Relaxed structures from a DFT study of SiH3(NMe2) adsorbed on fluorinated rutile SnO2(110), with 4.7 terminal F and 4.7 bridging F per nm²

They can include metastable forms and reference structures, such as a clean host or a free molecule. Learned potentials proposed many of the starting structures, and made any amorphous part.

A slab (C2F24H9NO84SiSn48), relaxed in r2SCAN+rVV10 with the first 78 atoms held:
169
Lattice="11.7086 0 0 4.0184 10.9974 0 0 0 35" pbc="T T F"
F 2.622 1.834 5.001
F 5.241 3.667 5.001
F 7.865 5.499 5.001
F 10.487 7.33 5.001
F 13.108 9.16 5.001
F 4.019 10.996 5
F 7.162 0.92 5.77
F 9.783 2.751 5.77
F 12.404 4.586 5.769
F 3.317 6.419 5.77
F 5.939 8.251 5.77
F 8.559 10.085 5.769
Sn 11.705 0.003 6.897
Sn 2.618 1.837 6.897
Sn 5.239 3.67 6.898
Sn 7.86 5.502 6.898
Sn 10.481 7.336 6.897
Sn 13.102 9.168 6.897
O 9.626 0.186 7.003
O 4.697 1.655 7.011
O 12.247 2.019 7.004
O 7.318 3.487 7.01
O 3.159 3.853 7.006
O 9.939 5.321 7.011
O 5.781 5.686 7.006
O 12.559 7.154 7.012
O 8.402 7.519 7.005
O 3.473 8.987 7.01
O 11.023 9.352 7.005
O 6.094 10.82 7.011
Sn 5.851 0.004 7.1
Sn 8.472 1.837 7.101
Sn 11.093 3.67 7.098
Sn 13.714 5.503 7.1
Sn 4.627 7.336 7.1
Sn 7.248 9.169 7.099
O 7.161 0.921 8.353
O 9.782 2.755 8.352
O 12.402 4.587 8.352
O 3.316 6.42 8.352
O 5.937 8.254 8.352
O 8.558 10.087 8.352
O 11.704 0.006 8.982
O 2.617 1.838 8.983
O 5.239 3.671 8.984
O 7.86 5.503 8.984
O 10.481 7.336 8.983
O 13.102 9.17 8.983
Sn 1.308 0.92 10.277
Sn 3.929 2.753 10.277
Sn 6.55 4.586 10.278
Sn 9.171 6.419 10.278
Sn 11.792 8.252 10.277
Sn 14.413 10.085 10.277
O 9.217 0.771 10.363
Sn 7.162 0.921 10.416
O 5.106 1.071 10.364
O 11.839 2.604 10.364
Sn 9.783 2.753 10.415
O 7.727 2.903 10.363
O 2.751 4.437 10.364
Sn 12.404 4.586 10.414
O 10.348 4.736 10.364
O 5.373 6.27 10.362
Sn 3.317 6.42 10.415
O 12.969 6.569 10.362
O 7.994 8.103 10.363
Sn 5.938 8.252 10.415
O 3.882 8.402 10.363
O 10.614 9.936 10.362
Sn 8.559 10.085 10.415
O 6.503 10.235 10.362
O 11.706 0.004 11.594
O 2.618 1.837 11.595
O 5.239 3.671 11.595
O 7.86 5.504 11.595
O 10.482 7.336 11.595
O 13.102 9.169 11.594
O 9.793 2.759 12.445
O 7.143 0.908 12.453
O 12.423 4.601 12.465
O 3.316 6.424 12.476
O 5.936 8.257 12.476
O 8.545 10.08 12.474
Sn 11.706 0.005 13.626
Sn 2.621 1.84 13.633
Sn 5.237 3.673 13.633
Sn 7.86 5.505 13.631
Sn 10.479 7.337 13.635
Sn 13.1 9.167 13.629
O 9.646 0.157 13.712
O 4.676 1.687 13.73
Sn 8.464 1.833 13.703
O 12.272 1.99 13.725
O 7.296 3.517 13.714
Sn 11.113 3.684 13.736
O 3.183 3.821 13.736
O 9.918 5.352 13.723
O 5.806 5.651 13.743
O 12.534 7.187 13.743
O 8.425 7.485 13.739
O 3.446 9.025 13.748
O 11.043 9.319 13.726
Sn 13.72 5.508 13.801
Sn 4.627 7.338 13.789
Sn 7.245 9.168 13.8
O 6.07 10.857 13.75
Sn 9.854 10.992 13.768
O 9.778 2.746 15.022
O 7.176 0.925 15.068
O 12.388 4.57 15.12
O 3.316 6.421 15.12
O 5.938 8.252 15.117
O 8.573 10.095 15.133
O 11.677 0.042 15.733
O 2.625 1.852 15.741
O 5.253 3.647 15.738
O 7.881 5.476 15.735
O 10.471 7.339 15.741
O 13.07 9.2 15.73
Sn 1.315 0.919 16.959
Sn 3.929 2.767 16.996
Sn 9.775 2.768 17.012
Sn 6.535 4.609 16.971
Sn 9.158 6.429 16.988
Sn 11.789 8.246 16.98
Sn 14.419 10.067 16.953
Sn 7.161 0.931 17.095
O 2.764 4.407 17.15
O 5.388 6.25 17.127
O 12.934 6.59 17.133
O 8.014 8.08 17.145
O 3.86 8.437 17.107
O 6.483 10.275 17.124
O 9.241 0.759 17.201
O 5.124 1.123 17.215
O 11.81 2.553 17.203
O 7.719 2.93 17.163
Sn 12.404 4.586 17.202
O 10.297 4.738 17.198
Sn 3.312 6.425 17.198
Sn 5.935 8.258 17.196
O 10.668 9.943 17.218
Sn 8.557 10.088 17.215
F 2.597 1.84 18.347
F 5.258 3.679 18.35
F 7.853 5.491 18.347
F 10.479 7.332 18.344
F 13.122 9.146 18.331
F 11.691 0.024 18.366
F 12.324 4.496 19.134
F 3.287 6.442 19.114
F 5.906 8.302 19.112
F 8.59 10.132 19.135
F 7.517 1.179 19.299
F 9.512 2.539 19.264
H 13.326 10.852 19.911
H 11.468 1.234 20.225
Si 9.013 1.255 20.211
H 11.143 3.471 20.839
N 10.828 1.387 21.007
H 8.368 1.695 21.455
H 14.92 10.323 21.454
C 11.153 2.704 21.61
C 11.036 0.277 21.964
H 12.146 2.671 22.059
H 0.333 0.324 22.379
H 10.413 2.924 22.379
H 10.308 0.369 22.77

A slab (C2F24H9NO84SiSn48), relaxed in r2SCAN+rVV10 with the first 78 atoms held:
169
Lattice="11.7086 0 0 4.0184 10.9974 0 0 0 35" pbc="T T F"
F 2.622 1.834 5.001
F 5.241 3.667 5.001
F 7.865 5.499 5.001
F 10.487 7.33 5.001
F 13.108 9.16 5.001
F 4.019 10.996 5
F 7.162 0.92 5.77
F 9.783 2.751 5.77
F 12.404 4.586 5.769
F 3.317 6.419 5.77
F 5.939 8.251 5.77
F 8.559 10.085 5.769
Sn 11.705 0.003 6.897
Sn 2.618 1.837 6.897
Sn 5.239 3.67 6.898
Sn 7.86 5.502 6.898
Sn 10.481 7.336 6.897
Sn 13.102 9.168 6.897
O 9.626 0.186 7.003
O 4.697 1.655 7.011
O 12.247 2.019 7.004
O 7.318 3.487 7.01
O 3.159 3.853 7.006
O 9.939 5.321 7.011
O 5.781 5.686 7.006
O 12.559 7.154 7.012
O 8.402 7.519 7.005
O 3.473 8.987 7.01
O 11.023 9.352 7.005
O 6.094 10.82 7.011
Sn 5.851 0.004 7.1
Sn 8.472 1.837 7.101
Sn 11.093 3.67 7.098
Sn 13.714 5.503 7.1
Sn 4.627 7.336 7.1
Sn 7.248 9.169 7.099
O 7.161 0.921 8.353
O 9.782 2.755 8.352
O 12.402 4.587 8.352
O 3.316 6.42 8.352
O 5.937 8.254 8.352
O 8.558 10.087 8.352
O 11.704 0.006 8.982
O 2.617 1.838 8.983
O 5.239 3.671 8.984
O 7.86 5.503 8.984
O 10.481 7.336 8.983
O 13.102 9.17 8.983
Sn 1.308 0.92 10.277
Sn 3.929 2.753 10.277
Sn 6.55 4.586 10.278
Sn 9.171 6.419 10.278
Sn 11.792 8.252 10.277
Sn 14.413 10.085 10.277
O 9.217 0.771 10.363
Sn 7.162 0.921 10.416
O 5.106 1.071 10.364
O 11.839 2.604 10.364
Sn 9.783 2.753 10.415
O 7.727 2.903 10.363
O 2.751 4.437 10.364
Sn 12.404 4.586 10.414
O 10.348 4.736 10.364
O 5.373 6.27 10.362
Sn 3.317 6.42 10.415
O 12.969 6.569 10.362
O 7.994 8.103 10.363
Sn 5.938 8.252 10.415
O 3.882 8.402 10.363
O 10.614 9.936 10.362
Sn 8.559 10.085 10.415
O 6.503 10.235 10.362
O 11.706 0.004 11.594
O 2.618 1.837 11.595
O 5.239 3.671 11.595
O 7.86 5.504 11.595
O 10.482 7.336 11.595
O 13.102 9.169 11.594
O 7.16 0.923 12.464
O 9.782 2.752 12.463
O 12.404 4.585 12.461
O 3.319 6.419 12.461
O 5.938 8.255 12.463
O 8.557 10.089 12.464
Sn 11.703 0.003 13.625
Sn 2.617 1.837 13.622
Sn 5.242 3.673 13.624
Sn 7.862 5.505 13.631
Sn 10.482 7.336 13.63
Sn 13.101 9.168 13.629
O 9.647 0.152 13.705
O 4.674 1.691 13.713
O 12.269 1.985 13.704
O 7.298 3.523 13.706
O 3.185 3.819 13.708
O 9.918 5.354 13.708
O 5.807 5.655 13.705
O 12.537 7.186 13.706
O 8.427 7.486 13.707
O 3.448 9.018 13.706
O 11.046 9.318 13.707
O 6.069 10.852 13.708
Sn 5.851 0.005 13.777
Sn 8.472 1.837 13.777
Sn 11.093 3.669 13.772
Sn 13.715 5.502 13.768
Sn 4.629 7.337 13.774
Sn 7.249 9.17 13.776
O 7.165 0.919 15.089
O 9.783 2.755 15.089
O 12.405 4.587 15.082
O 3.315 6.419 15.081
O 5.94 8.249 15.087
O 8.561 10.082 15.086
O 11.692 0.004 15.703
O 2.608 1.841 15.695
O 5.251 3.683 15.702
O 7.868 5.506 15.714
O 10.483 7.335 15.714
O 13.095 9.165 15.711
Sn 1.302 0.916 16.931
Sn 3.933 2.755 16.911
Sn 6.556 4.592 16.956
Sn 9.173 6.423 16.96
Sn 11.788 8.252 16.959
Sn 14.406 10.082 16.951
O 9.236 0.739 17.1
O 5.082 1.108 17.061
O 11.862 2.57 17.082
O 7.707 2.941 17.091
O 2.779 4.403 17.08
O 10.336 4.771 17.109
O 5.397 6.238 17.089
O 12.944 6.595 17.104
O 8.019 8.077 17.102
O 3.855 8.431 17.081
O 10.632 9.905 17.105
O 6.476 10.27 17.067
Sn 7.159 0.924 17.166
Sn 9.782 2.754 17.165
Sn 12.409 4.582 17.152
Sn 3.318 6.423 17.151
Sn 5.937 8.255 17.164
Sn 8.555 10.091 17.164
F 2.628 1.84 18.276
F 5.225 3.665 18.299
F 7.864 5.505 18.307
F 10.484 7.335 18.31
F 13.101 9.164 18.304
F 4.018 10.99 18.292
F 7.112 0.963 19.078
F 9.815 2.752 19.083
F 12.481 4.511 19.081
F 3.326 6.386 19.07
F 5.924 8.278 19.075
F 8.505 10.176 19.078
H 12.154 1.845 19.859
H 3.407 4.316 20.014
H 4.265 1.894 20.307
H 3.026 0.745 20.862
C 3.081 4.106 21.043
C 3.508 1.699 21.074
N 2.55 2.776 21.135
Si 12.515 2.424 21.165
H 2.328 4.849 21.29
H 11.812 3.661 21.53
H 3.963 4.208 21.683
H 4.038 1.622 22.032
H 0.68 1.374 22.206

A slab (C2F24H9NO84SiSn48), relaxed in r2SCAN+rVV10 with the first 78 atoms held:
169
Lattice="11.7086 0 0 4.0184 10.9974 0 0 0 35" pbc="T T F"
F 2.622 1.834 5.001
F 5.241 3.667 5.001
F 7.865 5.499 5.001
F 10.487 7.33 5.001
F 13.108 9.16 5.001
F 4.019 10.996 5
F 7.162 0.92 5.77
F 9.783 2.751 5.77
F 12.404 4.586 5.769
F 3.317 6.419 5.77
F 5.939 8.251 5.77
F 8.559 10.085 5.769
Sn 11.705 0.003 6.897
Sn 2.618 1.837 6.897
Sn 5.239 3.67 6.898
Sn 7.86 5.502 6.898
Sn 10.481 7.336 6.897
Sn 13.102 9.168 6.897
O 9.626 0.186 7.003
O 4.697 1.655 7.011
O 12.247 2.019 7.004
O 7.318 3.487 7.01
O 3.159 3.853 7.006
O 9.939 5.321 7.011
O 5.781 5.686 7.006
O 12.559 7.154 7.012
O 8.402 7.519 7.005
O 3.473 8.987 7.01
O 11.023 9.352 7.005
O 6.094 10.82 7.011
Sn 5.851 0.004 7.1
Sn 8.472 1.837 7.101
Sn 11.093 3.67 7.098
Sn 13.714 5.503 7.1
Sn 4.627 7.336 7.1
Sn 7.248 9.169 7.099
O 7.161 0.921 8.353
O 9.782 2.755 8.352
O 12.402 4.587 8.352
O 3.316 6.42 8.352
O 5.937 8.254 8.352
O 8.558 10.087 8.352
O 11.704 0.006 8.982
O 2.617 1.838 8.983
O 5.239 3.671 8.984
O 7.86 5.503 8.984
O 10.481 7.336 8.983
O 13.102 9.17 8.983
Sn 1.308 0.92 10.277
Sn 3.929 2.753 10.277
Sn 6.55 4.586 10.278
Sn 9.171 6.419 10.278
Sn 11.792 8.252 10.277
Sn 14.413 10.085 10.277
O 9.217 0.771 10.363
Sn 7.162 0.921 10.416
O 5.106 1.071 10.364
O 11.839 2.604 10.364
Sn 9.783 2.753 10.415
O 7.727 2.903 10.363
O 2.751 4.437 10.364
Sn 12.404 4.586 10.414
O 10.348 4.736 10.364
O 5.373 6.27 10.362
Sn 3.317 6.42 10.415
O 12.969 6.569 10.362
O 7.994 8.103 10.363
Sn 5.938 8.252 10.415
O 3.882 8.402 10.363
O 10.614 9.936 10.362
Sn 8.559 10.085 10.415
O 6.503 10.235 10.362
O 11.706 0.004 11.594
O 2.618 1.837 11.595
O 5.239 3.671 11.595
O 7.86 5.504 11.595
O 10.482 7.336 11.595
O 13.102 9.169 11.594
O 7.165 0.925 12.466
O 9.779 2.758 12.467
O 12.399 4.593 12.465
O 3.314 6.425 12.467
O 5.933 8.251 12.466
O 8.559 10.085 12.461
Sn 11.706 0.008 13.631
Sn 2.617 1.839 13.631
Sn 5.235 3.671 13.632
Sn 7.854 5.502 13.624
Sn 10.48 7.338 13.618
Sn 13.106 9.174 13.623
O 9.652 0.158 13.708
O 4.673 1.688 13.716
O 12.271 1.988 13.713
O 7.291 3.52 13.72
O 3.182 3.82 13.714
O 9.911 5.356 13.724
O 5.8 5.652 13.709
O 12.537 7.193 13.724
O 8.422 7.485 13.709
O 3.452 9.023 13.719
O 11.048 9.322 13.709
O 6.072 10.854 13.715
Sn 5.854 0.008 13.764
Sn 8.473 1.839 13.782
Sn 11.091 3.672 13.776
Sn 13.714 5.506 13.776
Sn 4.625 7.337 13.782
Sn 7.245 9.168 13.764
O 7.157 0.915 15.099
O 9.787 2.745 15.096
O 12.409 4.58 15.088
O 3.323 6.413 15.095
O 5.945 8.255 15.099
O 8.556 10.09 15.074
O 0.004 0.013 15.723
O 2.619 1.837 15.722
O 5.229 3.666 15.724
O 7.827 5.513 15.706
O 10.466 7.358 15.693
O 13.105 9.204 15.706
Sn 9.162 6.414 16.91
Sn 11.801 8.259 16.909
Sn 1.305 0.933 16.969
Sn 3.918 2.76 16.969
Sn 6.539 4.585 16.966
O 10.316 4.771 17.047
O 12.948 6.612 17.047
Sn 14.419 10.095 16.966
O 9.241 0.746 17.122
O 5.068 1.089 17.135
O 11.862 2.587 17.131
O 7.695 2.935 17.097
O 2.759 4.41 17.131
O 5.388 6.239 17.122
O 8.034 8.088 17.112
O 3.863 8.443 17.097
O 10.615 9.893 17.112
Sn 8.553 10.095 17.124
O 6.499 10.277 17.135
Sn 7.162 0.923 17.171
Sn 9.778 2.762 17.171
Sn 12.393 4.603 17.159
Sn 3.311 6.427 17.171
Sn 5.936 8.254 17.171
F 0.005 0.008 18.318
F 2.617 1.84 18.325
F 5.233 3.664 18.319
F 7.874 5.513 18.298
F 10.536 7.259 18.261
F 13.09 9.16 18.298
F 7.136 0.883 19.086
F 9.762 2.851 19.087
F 12.301 4.734 19.082
F 3.232 6.473 19.087
F 5.983 8.264 19.086
F 8.587 10.046 19.158
H 8.534 7.792 19.787
H 10.726 9.328 19.782
H 10.351 5.329 20.406
H 12.425 6.792 20.402
Si 9.508 8.735 20.352
N 10.528 7.283 21.088
H 8.887 5.997 21.183
C 9.973 5.965 21.223
C 11.956 7.359 21.222
H 12.294 8.392 21.184
H 9.059 9.382 21.602
H 12.277 6.875 22.149
H 10.317 5.503 22.153
